Relaxed crystal structures

CsLiTeO4 (I-4), relaxed in HSE06:
{"group": "I-4", "cell": {"a": 5.969, "c": 8.154}, "sites": [["Cs", "2a", 0, 0, 0], ["Li", "2c", 0, 0.5, 0.25], ["Te", "2b", 0, 0, 0.5], ["O", "8g", 0.0856, 0.232, 0.372]]}

Cs2TeO3 (P321), relaxed in HSE06:
{"group": "P321", "cell": {"a": 6.85, "c": 8.058}, "sites": [["Cs", "1a", 0, 0, 0], ["Cs", "1b", 0, 0, 0.5], ["Cs", "2d", "1/3", "2/3", 0.638], ["Te", "2d", "1/3", "2/3", 0.1671], ["O", "6g", 0.1442, 0.394, 0.269]]}

TeO2 (P42/mbc), relaxed in HSE06:
{"group": "P4_2/mbc", "cell": {"a": 8.716, "c": 5.343}, "sites": [["Te", "8h", 0.1478, 0.1885, 0], ["O", "8g", 0.3478, 0.8478, 0.25], ["O", "8h", 0.4392, 0.3308, 0]]}

TeO2 (Pmc21), relaxed in HSE06:
{"group": "Pmc2_1", "cell": {"a": 5.359, "b": 4.445, "c": 8.169}, "sites": [["Te", "2a", 0, 0.8886, 0.875], ["Te", "2b", 0.5, 0.2826, 0.0153], ["O", "2a", 0, 0.8037, 0.6558], ["O", "2b", 0.5, 0.6827, 0.9644], ["O", "4c", 0.2488, 0.2002, 0.853]]}

TeO2 (P-421c), relaxed in HSE06:
{"group": "P-42_1c", "cell": {"a": 8.638, "c": 5.55}, "sites": [["Te", "8e", 0.1663, 0.1736, 0.182], ["O", "8e", 0.0485, 0.8321, 0.1754], ["O", "8e", 0.1541, 0.3153, 0.4712]]}

TeO2 (P21), relaxed in r2SCAN:
{"group": "P2_1", "cell": {"a": 4.562, "b": 7.618, "c": 5.568, "beta": 99.78}, "sites": [["Te", "2a", 0.8151, 0.875, 0.9104], ["Te", "2a", 0.2085, 0.0027, 0.4577], ["O", "2a", 0.7216, 0.636, 0.8821], ["O", "2a", 0.6063, 0.9283, 0.5249], ["O", "2a", 0.0877, 0.815, 0.2364], ["O", "2a", 0.1523, 0.8489, 0.7526]]}

TeO2 (P21), relaxed in HSE06:
{"group": "P2_1", "cell": {"a": 4.575, "b": 7.794, "c": 5.598, "beta": 100.31}, "sites": [["Te", "2a", 0.8015, 0.875, 0.8991], ["Te", "2a", 0.1942, 0.0041, 0.4504], ["O", "2a", 0.717, 0.642, 0.8702], ["O", "2a", 0.5896, 0.9326, 0.5244], ["O", "2a", 0.0745, 0.8238, 0.2292], ["O", "2a", 0.1379, 0.8579, 0.7474]]}

TeO2 (Pc), relaxed in r2SCAN:
{"group": "Pc", "cell": {"a": 5.369, "b": 4.423, "c": 8.014, "beta": 94.83}, "sites": [["Te", "2a", 0.055, 0.8776, 0.875], ["Te", "2a", 0.5792, 0.272, 0.0152], ["O", "2a", 1.0198, 0.7801, 0.6491], ["O", "2a", 0.58, 0.6744, 0.9571], ["O", "2a", 0.7961, 0.1824, 0.841], ["O", "2a", 0.2957, 0.1941, 0.8461]]}

TeO2 (Pca21), relaxed in r2SCAN:
{"group": "Pca2_1", "cell": {"a": 8.925, "b": 5.514, "c": 7.643}, "sites": [["Te", "4a", 0.9252, 0.9469, 0.875], ["Te", "4a", 0.121, 0.4461, 0.0022], ["O", "4a", 0.8746, 0.927, 0.6384], ["O", "4a", 0.3207, 0.4231, 0.9319], ["O", "4a", 0.0563, 0.2366, 0.8167], ["O", "4a", 0.0959, 0.7378, 0.8433]]}

TeO2 (Pca21), relaxed in HSE06:
{"group": "Pca2_1", "cell": {"a": 9.03, "b": 5.526, "c": 7.765}, "sites": [["Te", "4a", 0.9236, 0.9408, 0.875], ["Te", "4a", 0.118, 0.4401, 0.0027], ["O", "4a", 0.8761, 0.9228, 0.6432], ["O", "4a", 0.3141, 0.4188, 0.9341], ["O", "4a", 0.0521, 0.2319, 0.8234], ["O", "4a", 0.0905, 0.7327, 0.8494]]}
